Relaxed point defects in Sn4B2O11 (P2)

Each is one defect in a periodic cell, named by the atoms that it adds and removes. Nearby atoms may have rearranged, and its site needn't be the most stable one. Unless it was free, the lattice is the bulk crystal's, which may come from another functional.

One O vacancy (B24O131Sn48, charge +2), loosely relaxed in r2SCAN:
203
Lattice="6.7198 -6.4299 0.0024 6.7198 6.4299 0.0024 -0.8127 0 27.1319" pbc="T T T"
O 5.048 -3.232 0.356
O 5.05 -0.021 0.36
O 11.77 -0.014 0.361
O 5.054 3.198 0.356
Sn 5.049 -4.834 1.657
O 7.105 -4.839 1.714
Sn 8.41 -3.234 1.712
O 2.991 -1.625 1.693
Sn 5.048 -1.63 1.659
O 7.105 -1.628 1.717
O 9.716 -1.628 1.693
Sn 1.689 -0.016 1.706
Sn 8.41 -0.025 1.708
O 2.995 1.589 1.689
Sn 5.05 1.59 1.652
O 7.106 1.584 1.713
O 9.711 1.585 1.694
Sn 8.408 3.194 1.704
Sn 5.051 4.806 1.651
O 7.106 4.806 1.714
O 5.052 -3.233 2.979
O 5.05 -0.018 2.972
O 11.771 -0.016 2.972
O 5.053 3.197 2.967
O 8.449 -3.234 3.783
O 1.723 -0.007 3.775
O 8.444 -0.027 3.778
O 8.436 3.194 3.766
Sn 5.088 -3.236 5.021
Sn 5.084 -0.025 5.011
Sn 11.804 -0.017 5.008
Sn 5.087 3.194 4.996
O 6.385 -4.84 5.071
Sn 1.727 -1.621 5.057
O 3.786 -1.634 5.085
O 6.385 -1.63 5.069
Sn 8.446 -1.631 5.092
O 10.509 -1.627 5.096
Sn 1.727 1.596 5.092
O 3.789 1.586 5.096
O 6.385 1.583 5.067
Sn 8.446 1.585 5.067
O 10.506 1.591 5.091
O 6.385 4.806 5.062
O 8.44 -3.23 6.421
O 1.741 -0.024 6.398
O 8.451 -0.019 6.404
O 8.443 3.199 6.368
O 5.141 -3.228 7.128
O 5.124 -0.037 7.095
O 11.851 -0.002 7.089
O 5.133 3.2 7.076
Sn 5.131 1.592 8.293
Sn 5.126 4.815 8.292
O 7.172 -4.857 8.448
Sn 5.143 -4.832 8.356
O 3.105 -1.644 8.389
Sn 5.133 -1.628 8.37
O 9.812 -1.647 8.425
O 3.099 1.61 8.425
O 7.17 1.596 8.441
O 9.832 1.59 8.373
Sn 8.506 3.189 8.404
Sn 8.473 -3.235 8.504
O 7.162 -1.608 8.502
Sn 1.798 -0.022 8.463
Sn 8.515 -0.019 8.472
O 7.171 4.801 8.462
O 5.058 0.013 9.718
O 11.771 -0.021 9.717
O 5.175 3.227 9.711
O 5.228 -3.207 9.84
O 8.766 3.071 10.42
O 8.516 -3.298 10.517
O 1.947 -0.125 10.462
O 8.618 -0.061 10.477
B 5.406 0.245 11.034
B 12.144 0.188 11.034
B 5.552 3.411 11.01
B 5.373 -3.096 11.231
O 6.604 -5.612 11.295
O 6.57 0.929 11.294
B 1.182 0.315 11.446
B 8.035 3.493 11.394
O 6.757 3.977 11.368
B 7.87 0.4 11.458
B 7.923 -2.989 11.651
O 6.547 -2.807 11.858
O 4.202 -3.247 11.973
O 4.575 -0.121 12.045
O 11.291 -0.119 12.048
O 4.628 3.166 12.005
O 8.753 -2.863 12.81
O 1.638 0.242 12.769
O 8.328 0.372 12.784
O 8.608 3.363 12.821
B 3.497 -3.063 13.087
B 5.055 -0.087 13.342
B 11.764 -0.114 13.342
B 5.028 3.109 13.284
O 6.303 -0.572 13.57
O 6.317 2.77 13.566
O 6.299 5.794 13.569
B 0.844 -0.141 13.794
B 7.557 -0.102 13.795
B 7.606 3.098 13.853
B 9.13 -3.065 14.05
O 3.876 -2.852 14.326
O 4.028 3.373 14.317
O 10.98 0.291 14.366
O 4.291 0.398 14.353
O 1.321 -0.149 15.087
O 8.04 -0.14 15.091
O 8.005 3.148 15.133
O 8.431 -3.251 15.166
O 6.085 -2.809 15.274
B 4.708 -2.986 15.482
B 11.442 0.337 15.689
B 4.754 0.412 15.679
B 4.601 3.497 15.74
O 6.026 -5.606 15.843
O 6.057 0.934 15.842
O 5.881 3.978 15.767
B 7.257 -3.097 15.906
B 0.478 0.18 16.103
B 7.216 0.241 16.103
B 7.082 3.405 16.126
O 4.119 -3.297 16.618
O 4.01 -0.058 16.657
O 10.681 -0.117 16.67
O 3.871 3.073 16.715
O 7.399 -3.206 17.296
O 0.855 -0.022 17.419
O 7.569 0.014 17.418
O 7.457 3.227 17.426
Sn 4.156 -3.234 18.631
O 5.467 -1.607 18.635
O 5.456 -4.856 18.688
O 2.817 -1.646 18.71
O 9.524 -1.643 18.742
Sn 4.114 -0.018 18.662
Sn 10.83 -0.023 18.671
O 5.459 1.596 18.697
O 9.531 1.61 18.71
Sn 4.124 3.191 18.731
O 5.458 4.802 18.673
Sn 7.485 -4.832 18.779
Sn 7.497 -1.626 18.765
O 2.797 1.593 18.76
Sn 7.497 1.592 18.843
Sn 7.502 4.814 18.844
O 7.487 -3.227 20.006
O 0.779 -0.002 20.046
O 7.505 -0.035 20.041
O 7.496 3.201 20.061
O 4.187 -3.229 20.714
O 4.175 -0.019 20.73
O 10.885 -0.023 20.736
O 4.183 3.199 20.768
O 2.118 -1.627 22.041
Sn 4.179 -1.63 22.045
O 2.12 1.592 22.046
O 8.838 1.587 22.04
Sn 10.9 1.597 22.043
O 6.241 -4.839 22.064
Sn 7.538 -3.235 22.114
O 6.241 -1.63 22.066
O 8.84 -1.633 22.051
Sn 10.899 -1.62 22.077
Sn 0.822 -0.015 22.127
Sn 7.543 -0.025 22.125
Sn 4.18 1.583 22.069
O 6.242 1.583 22.069
Sn 7.539 3.195 22.139
O 6.241 4.807 22.074
O 4.177 -3.234 23.352
O 4.182 -0.026 23.358
O 10.902 -0.007 23.361
O 4.19 3.195 23.369
O 7.573 -3.233 24.157
O 0.854 -0.017 24.163
O 7.575 -0.017 24.164
O 7.572 3.198 24.168
O 5.519 -4.839 25.421
Sn 4.214 -3.235 25.423
O 2.909 -1.628 25.442
O 5.519 -1.628 25.419
O 9.632 -1.625 25.442
Sn 4.214 -0.023 25.427
Sn 10.935 -0.017 25.429
O 2.912 1.586 25.442
O 5.519 1.584 25.423
O 9.629 1.588 25.446
Sn 4.217 3.195 25.43
O 5.518 4.807 25.421
Sn 7.575 -4.836 25.478
Sn 7.576 -1.628 25.476
Sn 7.574 1.591 25.483
Sn 7.573 4.806 25.483
O 7.576 -3.231 26.778
O 0.854 -0.014 26.775
O 7.574 -0.02 26.776
O 7.571 3.198 26.779

One Sn vacancy (B24O132Sn47, charge -4), loosely relaxed in r2SCAN:
203
Lattice="6.7198 -6.4299 0.0024 6.7198 6.4299 0.0024 -0.8127 0 27.1319" pbc="T T T"
O 5.081 -3.219 0.328
O 5.082 -0.015 0.336
O 11.802 -0.02 0.327
O 5.083 3.201 0.335
O 9.742 1.594 1.55
O 7.134 -4.834 1.578
O 3.023 -1.624 1.566
O 7.135 -1.623 1.593
O 9.744 -1.619 1.567
O 3.025 1.594 1.551
O 7.132 1.594 1.579
O 7.135 4.812 1.591
Sn 5.077 -4.833 1.667
Sn 8.446 -3.23 1.715
Sn 5.078 -1.617 1.707
Sn 1.725 -0.011 1.714
Sn 8.44 -0.013 1.714
Sn 5.077 1.592 1.705
Sn 8.439 3.2 1.714
Sn 5.078 4.811 1.699
O 5.068 -3.243 2.928
O 5.068 -0.015 2.945
O 11.788 0.007 2.925
O 5.066 3.205 2.934
O 8.471 -3.239 3.707
O 1.752 0.006 3.704
O 8.476 0.005 3.704
O 8.477 3.19 3.704
O 6.412 -1.632 4.827
O 6.412 1.594 4.836
O 6.412 4.833 4.806
O 6.406 -4.83 4.928
O 3.791 -1.63 4.894
O 10.509 -1.597 4.88
O 3.793 1.593 4.895
Sn 5.106 -3.214 5.045
Sn 11.828 -0.018 5.042
O 10.521 1.599 4.977
Sn 1.737 -1.618 5.057
Sn 8.459 -1.612 5.062
Sn 5.11 0 5.1
Sn 1.762 1.598 5.116
Sn 8.441 1.599 5.105
Sn 5.107 3.197 5.061
O 8.407 -3.199 6.312
O 1.676 -0.035 6.309
O 8.451 -0.02 6.311
O 8.451 3.221 6.312
O 5.192 -0.067 7.018
O 5.192 3.282 6.971
O 5.172 -3.189 7.061
O 11.892 -0.026 7.063
O 9.796 -1.561 8.242
O 3.007 1.586 8.198
Sn 5.149 -4.813 8.328
O 3.076 -1.665 8.265
Sn 5.142 -1.493 8.336
O 9.885 1.608 8.278
Sn 5.135 4.7 8.296
O 7.137 -4.822 8.428
O 7.207 -1.645 8.432
O 7.275 1.6 8.396
O 7.194 4.848 8.427
Sn 8.587 -3.243 8.467
Sn 1.846 0.008 8.463
Sn 8.475 0.027 8.462
Sn 8.469 3.177 8.472
O 5.071 -3.204 9.728
O 11.771 0.045 9.738
O 4.89 3.519 9.861
O 4.915 -0.505 10.052
O 8.707 -3.351 10.483
O 1.955 -0.15 10.48
O 8.73 -0.133 10.47
O 8.707 3.119 10.488
B 5.422 -2.856 11.008
B 5.357 0.245 11.044
B 12.142 0.309 11.024
B 5.38 3.678 11.075
O 6.618 0.78 11.178
O 6.647 -5.582 11.319
O 6.669 -2.387 11.319
O 6.674 4.103 11.337
B 7.856 0.206 11.395
B 7.91 -2.994 11.455
B 1.174 0.228 11.454
B 7.9 3.47 11.462
O 4.532 -2.979 12.067
O 11.261 0.157 12.079
O 4.501 0.474 12.147
O 4.544 3.531 12.178
O 8.292 -3.223 12.803
O 1.56 0.015 12.803
O 8.207 0.003 12.762
O 8.293 3.224 12.809
B 4.951 -3.188 13.335
B 11.676 -0.031 13.352
B 4.892 0.14 13.376
B 4.969 3.23 13.404
O 6.128 -3.863 13.608
O 6.047 -0.607 13.612
O 6.15 2.541 13.641
O 6.142 5.75 13.633
B 7.447 -3.539 13.782
B 0.735 -0.325 13.791
B 7.371 -0.292 13.756
B 7.462 2.896 13.796
O 4.189 -2.831 14.425
O 10.911 0.35 14.429
O 4.143 0.463 14.489
O 4.205 3.567 14.497
O 7.913 -3.575 15.111
O 1.207 -0.353 15.116
O 7.867 -0.326 15.079
O 7.938 2.877 15.124
B 4.662 -2.864 15.705
B 11.384 0.331 15.712
B 4.634 0.381 15.752
B 4.681 3.548 15.766
O 5.979 -5.665 15.967
O 5.98 -2.439 15.967
O 5.958 0.791 16.014
O 5.997 3.986 16.014
B 7.151 -3.115 16.113
B 0.436 0.098 16.117
B 7.133 0.113 16.111
B 7.176 3.319 16.133
O 3.899 -3.305 16.719
O 10.62 -0.103 16.727
O 3.883 -0.095 16.758
O 3.913 3.108 16.773
O 7.624 -3.243 17.446
O 7.636 -0.028 17.436
O 0.903 -0.027 17.451
O 7.654 3.186 17.462
O 5.518 -4.834 18.735
Sn 4.178 -3.228 18.681
O 5.519 -1.619 18.742
Sn 4.179 -0.012 18.71
Sn 10.899 -0.016 18.689
Sn 4.181 3.201 18.723
Sn 7.56 -4.85 18.807
Sn 7.561 -1.636 18.797
O 5.522 1.595 18.766
Sn 7.563 1.575 18.806
O 5.521 4.812 18.757
Sn 7.562 4.793 18.814
O 2.869 -1.628 18.885
O 9.587 -1.624 18.878
O 2.865 1.59 18.892
O 9.591 1.586 18.87
O 7.527 -3.238 20.069
O 0.808 -0.025 20.072
O 7.531 -0.03 20.068
O 7.529 3.185 20.075
O 4.244 -3.233 20.762
O 4.243 -0.018 20.78
O 10.962 -0.019 20.769
O 4.242 3.197 20.785
O 6.276 -4.84 22.096
Sn 7.576 -3.232 22.13
O 2.157 -1.627 22.062
Sn 4.216 -1.63 22.072
O 6.275 -1.626 22.1
O 8.879 -1.627 22.067
Sn 10.936 -1.622 22.081
Sn 0.856 -0.018 22.13
Sn 7.576 -0.02 22.129
O 2.159 1.589 22.065
Sn 4.216 1.587 22.086
O 6.275 1.587 22.102
O 8.878 1.587 22.061
Sn 10.936 1.59 22.066
Sn 7.575 3.194 22.131
O 6.276 4.804 22.101
O 4.21 -3.236 23.368
O 4.209 -0.023 23.375
O 10.932 -0.013 23.371
O 4.212 3.199 23.377
O 7.603 -3.232 24.154
O 0.884 -0.015 24.152
O 7.606 -0.015 24.152
O 7.606 3.198 24.153
O 5.549 -4.838 25.373
Sn 4.243 -3.23 25.443
O 2.934 -1.623 25.391
O 5.549 -1.623 25.367
O 9.655 -1.622 25.393
Sn 10.963 -0.016 25.444
O 2.935 1.592 25.393
O 5.549 1.591 25.368
O 9.655 1.592 25.396
O 5.55 4.807 25.367
Sn 7.602 -4.837 25.492
Sn 7.601 -1.621 25.486
Sn 4.243 -0.016 25.451
Sn 7.601 1.592 25.488
Sn 4.243 3.2 25.452
Sn 7.601 4.808 25.487
O 7.6 -3.226 26.745
O 0.88 -0.016 26.744
O 7.597 -0.015 26.746
O 7.596 3.202 26.746

One Sn vacancy (B24O132Sn47, charge -2, atomic moments summing to 1.6 μB), relaxed in r2SCAN:
203
Lattice="6.7198 -6.4299 0.0024 6.7198 6.4299 0.0024 -0.8127 0 27.1319" pbc="T T T"
O 5.079 -3.223 0.353
O 5.079 -0.007 0.365
O 11.799 -0.015 0.353
O 5.08 3.194 0.365
O 7.136 -4.834 1.643
O 3.021 -1.621 1.629
O 7.134 -1.621 1.642
O 9.742 -1.62 1.631
O 3.02 1.594 1.637
O 9.74 1.595 1.63
O 7.134 4.811 1.64
Sn 5.078 -4.833 1.67
Sn 8.441 -3.226 1.706
Sn 5.078 -1.616 1.695
Sn 1.72 -0.015 1.703
Sn 8.439 -0.016 1.706
Sn 5.079 1.593 1.718
O 7.136 1.594 1.652
Sn 8.438 3.204 1.706
Sn 5.078 4.809 1.689
O 5.07 -3.237 2.955
O 5.068 -0.025 2.976
O 11.79 -0.001 2.953
O 5.068 3.215 2.968
O 8.439 -3.218 3.731
O 1.72 -0.014 3.728
O 8.465 -0.014 3.73
O 8.465 3.211 3.73
O 6.399 -1.637 4.942
O 3.768 1.592 4.933
O 6.394 1.593 4.886
O 6.399 4.838 4.928
O 6.388 -4.832 4.99
Sn 5.084 -3.221 5.032
O 3.768 -1.636 4.974
O 10.488 -1.596 4.966
Sn 11.803 -0.012 5.031
Sn 1.731 1.599 5.046
O 10.495 1.598 5.024
Sn 1.721 -1.616 5.077
Sn 8.443 -1.614 5.082
Sn 5.087 -0.003 5.09
Sn 8.426 1.6 5.05
Sn 5.087 3.195 5.064
O 8.453 -3.244 6.347
O 1.732 0.01 6.348
O 8.387 0.015 6.346
O 8.385 3.19 6.347
O 5.128 -0.003 7.044
O 5.142 3.208 7.006
O 5.133 -3.196 7.073
O 11.853 -0.02 7.077
O 3.046 -1.629 8.249
O 9.767 -1.602 8.208
Sn 5.11 -4.813 8.317
Sn 5.104 -1.485 8.322
O 9.791 1.611 8.257
Sn 5.095 4.69 8.282
O 7.155 -4.824 8.369
Sn 8.481 -3.199 8.437
O 7.162 -1.61 8.393
Sn 1.746 -0.029 8.442
Sn 8.504 -0.017 8.438
O 3.112 1.583 8.43
Sn 8.484 3.223 8.438
O 7.15 4.818 8.397
O 7.124 1.595 8.522
O 5.057 -3.222 9.692
O 11.744 0.068 9.707
O 4.849 3.524 9.853
O 4.888 -0.504 10.029
O 8.704 -3.403 10.411
O 1.97 -0.124 10.427
O 8.722 -0.125 10.422
O 8.629 3.02 10.426
B 5.428 -2.901 10.99
B 5.34 0.233 11.032
B 12.132 0.308 11.01
O 6.615 0.78 11.099
B 5.349 3.673 11.073
O 6.652 -5.594 11.255
O 6.686 -2.431 11.252
O 6.658 4.091 11.286
B 7.92 -3.046 11.42
B 1.177 0.225 11.428
B 7.848 0.205 11.368
B 7.858 3.425 11.437
O 4.547 -3.035 12.037
O 11.267 0.134 12.056
O 4.509 0.457 12.133
O 4.53 3.513 12.169
O 8.316 -3.269 12.744
O 8.202 -0.003 12.712
O 1.569 -0.004 12.751
O 8.285 3.191 12.754
B 4.972 -3.213 13.323
B 11.689 -0.037 13.343
B 4.903 0.134 13.374
B 4.968 3.232 13.406
O 6.161 -3.875 13.566
O 6.062 -0.614 13.575
O 6.155 2.543 13.609
O 6.163 5.747 13.591
B 7.379 -0.284 13.737
B 7.476 -3.543 13.757
B 0.75 -0.319 13.769
B 7.465 2.901 13.779
O 4.215 -2.839 14.397
O 10.932 0.359 14.406
O 4.161 0.469 14.475
O 4.219 3.589 14.49
O 7.884 -0.292 15.043
O 7.943 -3.54 15.074
O 1.226 -0.32 15.081
O 7.949 2.913 15.09
B 4.686 -2.857 15.689
B 11.404 0.344 15.7
B 4.653 0.394 15.748
B 4.698 3.569 15.766
O 6 -5.645 15.933
O 6.004 -2.425 15.928
O 5.979 0.811 15.984
O 6.016 4.013 15.988
B 7.175 -3.099 16.09
B 0.454 0.114 16.098
B 7.151 0.13 16.094
B 7.19 3.339 16.118
O 3.926 -3.294 16.7
O 10.646 -0.095 16.71
O 3.907 -0.083 16.75
O 3.939 3.116 16.767
O 7.638 -3.239 17.42
O 0.914 -0.023 17.428
O 7.65 -0.023 17.412
O 7.666 3.191 17.441
O 5.532 -4.829 18.718
Sn 4.191 -3.223 18.673
O 5.533 -1.614 18.724
Sn 4.192 -0.008 18.71
Sn 10.913 -0.01 18.684
Sn 4.194 3.204 18.727
O 5.534 4.816 18.746
Sn 7.575 -4.845 18.8
Sn 7.575 -1.631 18.789
O 5.536 1.598 18.755
Sn 7.578 1.579 18.801
O 9.606 1.592 18.848
Sn 7.576 4.799 18.811
O 2.883 -1.624 18.866
O 9.602 -1.619 18.86
O 2.879 1.594 18.879
O 7.542 -3.234 20.059
O 0.823 -0.019 20.063
O 7.546 -0.027 20.06
O 7.544 3.188 20.067
O 4.254 -3.228 20.76
O 4.253 -0.014 20.781
O 10.971 -0.016 20.767
O 4.252 3.2 20.789
O 6.287 -4.839 22.105
Sn 7.586 -3.232 22.126
O 2.17 -1.625 22.076
Sn 4.228 -1.627 22.07
O 6.287 -1.625 22.108
O 8.89 -1.625 22.081
Sn 10.948 -1.619 22.079
Sn 0.866 -0.016 22.128
Sn 7.586 -0.017 22.128
O 2.171 1.59 22.081
Sn 4.228 1.59 22.089
O 6.285 1.589 22.113
O 8.89 1.589 22.076
Sn 10.948 1.593 22.061
Sn 7.585 3.197 22.131
O 6.286 4.806 22.11
O 4.223 -3.232 23.377
O 4.223 -0.02 23.389
O 10.945 -0.009 23.382
O 4.225 3.204 23.391
O 7.609 -3.229 24.161
O 0.889 -0.015 24.16
O 7.613 -0.015 24.162
O 7.612 3.201 24.163
O 5.553 -4.835 25.416
Sn 4.249 -3.226 25.446
O 2.942 -1.62 25.431
O 5.554 -1.62 25.415
O 9.663 -1.62 25.432
Sn 10.968 -0.013 25.448
O 2.943 1.594 25.431
O 5.554 1.594 25.415
O 9.663 1.596 25.433
O 5.554 4.809 25.416
Sn 7.608 -4.835 25.477
Sn 7.608 -1.621 25.478
Sn 4.249 -0.013 25.459
Sn 7.608 1.593 25.477
Sn 4.249 3.202 25.46
Sn 7.608 4.809 25.48
O 7.609 -3.229 26.76
O 0.888 -0.012 26.758
O 7.606 -0.013 26.76
O 7.606 3.2 26.761

One Sn vacancy (B24O132Sn47, charge -3, atomic moments summing to 0.8 μB), loosely relaxed in r2SCAN:
203
Lattice="6.7198 -6.4299 0.0024 6.7198 6.4299 0.0024 -0.8127 0 27.1319" pbc="T T T"
O 5.087 -3.22 0.342
O 5.093 -0.013 0.35
O 11.807 -0.018 0.342
O 5.093 3.2 0.348
O 7.14 -4.833 1.616
O 3.031 -1.621 1.597
O 7.145 -1.621 1.63
O 9.751 -1.618 1.599
O 3.035 1.595 1.587
O 7.143 1.597 1.635
O 9.748 1.596 1.594
O 7.144 4.812 1.627
Sn 5.085 -4.832 1.672
Sn 8.453 -3.231 1.72
Sn 5.088 -1.615 1.704
Sn 1.733 -0.007 1.717
Sn 8.448 -0.012 1.714
Sn 5.086 1.592 1.709
Sn 8.449 3.204 1.713
Sn 5.088 4.809 1.697
O 5.07 -3.239 2.947
O 11.789 0.003 2.943
O 5.069 -0.015 2.967
O 5.068 3.207 2.958
O 8.487 -3.239 3.723
O 1.769 0.007 3.718
O 8.498 -0.012 3.723
O 8.499 3.209 3.722
O 6.426 1.596 4.844
O 6.423 4.838 4.837
O 6.423 -1.635 4.857
O 6.411 -4.831 4.954
Sn 5.12 -3.216 5.048
O 3.797 -1.628 4.969
O 10.516 -1.599 4.959
Sn 11.84 -0.014 5.044
O 3.809 1.595 4.951
O 10.527 1.6 5.007
Sn 1.741 -1.609 5.068
Sn 8.464 -1.622 5.076
Sn 5.126 -0.004 5.105
Sn 1.765 1.598 5.113
Sn 8.46 1.6 5.062
Sn 5.123 3.203 5.074
O 8.407 -3.208 6.33
O 1.676 -0.029 6.328
O 8.417 0.008 6.334
O 8.419 3.197 6.334
O 5.312 -0.043 7.038
O 5.311 3.253 6.996
O 5.145 -3.196 7.073
O 11.869 -0.019 7.076
O 3.1 -1.612 8.24
O 9.82 -1.614 8.21
O 3.016 1.581 8.207
Sn 5.125 -4.814 8.334
Sn 5.16 -1.496 8.337
O 9.805 1.609 8.257
Sn 5.151 4.703 8.295
O 7.125 -4.821 8.432
O 7.22 -1.66 8.436
Sn 8.526 -0.049 8.432
Sn 8.519 3.256 8.435
O 7.205 4.859 8.432
Sn 8.583 -3.271 8.471
Sn 1.835 0.036 8.469
O 7.179 1.601 8.53
O 5.032 -3.212 9.715
O 11.73 0.063 9.729
O 4.87 3.522 9.852
O 4.909 -0.487 10.027
O 8.713 -0.093 10.427
O 8.641 3.03 10.431
O 8.713 -3.348 10.475
O 1.958 -0.174 10.47
B 5.404 -2.882 11.002
B 5.34 0.248 11.033
B 12.126 0.31 11.021
O 6.606 0.802 11.144
B 5.357 3.673 11.07
O 6.645 -5.606 11.29
O 6.655 -2.413 11.286
O 6.662 4.085 11.315
B 7.901 -3.009 11.447
B 1.17 0.204 11.447
B 7.839 0.22 11.373
B 7.864 3.423 11.436
O 4.516 -3.005 12.055
O 11.25 0.156 12.072
O 4.492 0.457 12.134
O 4.525 3.528 12.168
O 8.2 -0.01 12.721
O 8.282 -3.23 12.788
O 1.556 -0.007 12.788
O 8.286 3.171 12.762
B 4.942 -3.196 13.33
B 11.67 -0.026 13.35
B 4.889 0.135 13.368
B 4.958 3.237 13.399
O 6.123 -3.87 13.59
O 6.049 -0.609 13.585
O 6.142 2.545 13.619
O 6.137 5.75 13.616
B 7.37 -0.293 13.734
B 7.439 -3.54 13.775
B 0.728 -0.327 13.785
B 7.456 2.889 13.774
O 4.187 -2.82 14.412
O 10.91 0.367 14.419
O 4.146 0.468 14.476
O 4.202 3.586 14.488
O 7.872 -0.31 15.05
O 7.909 -3.567 15.097
O 1.203 -0.345 15.104
O 7.938 2.895 15.094
B 4.662 -2.854 15.696
B 11.384 0.343 15.706
B 4.639 0.389 15.743
B 4.682 3.561 15.759
O 5.981 -2.426 15.948
O 5.98 -5.653 15.953
O 5.965 0.801 15.989
O 6 3.999 15.994
B 7.147 -3.109 16.103
B 0.434 0.106 16.109
B 7.137 0.119 16.091
B 7.178 3.329 16.114
O 3.902 -3.302 16.707
O 3.891 -0.089 16.747
O 10.622 -0.1 16.716
O 3.918 3.113 16.763
O 7.617 -3.243 17.434
O 0.9 -0.025 17.441
O 7.636 -0.03 17.415
O 7.655 3.187 17.441
O 5.514 -4.833 18.723
Sn 4.175 -3.227 18.676
O 5.515 -1.618 18.728
Sn 4.176 -0.012 18.708
Sn 10.896 -0.015 18.685
Sn 4.178 3.201 18.722
O 5.517 4.812 18.744
Sn 7.556 -4.849 18.806
Sn 7.556 -1.635 18.789
O 5.519 1.595 18.75
Sn 7.56 1.575 18.793
Sn 7.559 4.793 18.808
O 2.866 -1.627 18.867
O 9.584 -1.624 18.861
O 2.862 1.59 18.875
O 9.588 1.587 18.853
O 7.525 -3.236 20.065
O 0.806 -0.025 20.068
O 7.529 -0.028 20.06
O 7.527 3.183 20.067
O 4.24 -3.232 20.76
O 4.24 -0.016 20.778
O 10.958 -0.019 20.767
O 4.238 3.198 20.785
O 6.275 -4.839 22.1
Sn 7.574 -3.232 22.129
O 2.156 -1.627 22.067
Sn 4.215 -1.628 22.069
O 6.275 -1.625 22.102
O 8.876 -1.625 22.071
Sn 10.935 -1.621 22.077
Sn 0.855 -0.017 22.129
Sn 7.573 -0.018 22.125
O 2.157 1.59 22.07
Sn 4.215 1.589 22.084
O 6.274 1.589 22.107
O 8.876 1.588 22.066
Sn 10.936 1.591 22.062
Sn 7.573 3.197 22.128
O 6.275 4.806 22.105
O 4.212 -3.234 23.371
O 4.21 -0.021 23.379
O 10.932 -0.012 23.375
O 4.211 3.201 23.38
O 7.604 -3.23 24.159
O 0.885 -0.013 24.158
O 7.608 -0.015 24.156
O 7.607 3.201 24.158
O 5.551 -4.837 25.395
Sn 4.246 -3.228 25.445
O 2.937 -1.622 25.415
O 5.551 -1.622 25.391
O 9.657 -1.62 25.417
Sn 10.965 -0.014 25.446
O 2.937 1.593 25.416
O 5.551 1.592 25.389
O 9.658 1.594 25.418
O 5.551 4.809 25.391
Sn 7.603 -4.835 25.489
Sn 7.603 -1.62 25.483
Sn 4.245 -0.014 25.452
Sn 7.602 1.594 25.481
Sn 4.245 3.201 25.452
Sn 7.603 4.81 25.484
O 7.603 -3.225 26.758
O 0.883 -0.014 26.755
O 7.6 -0.012 26.755
O 7.599 3.201 26.754
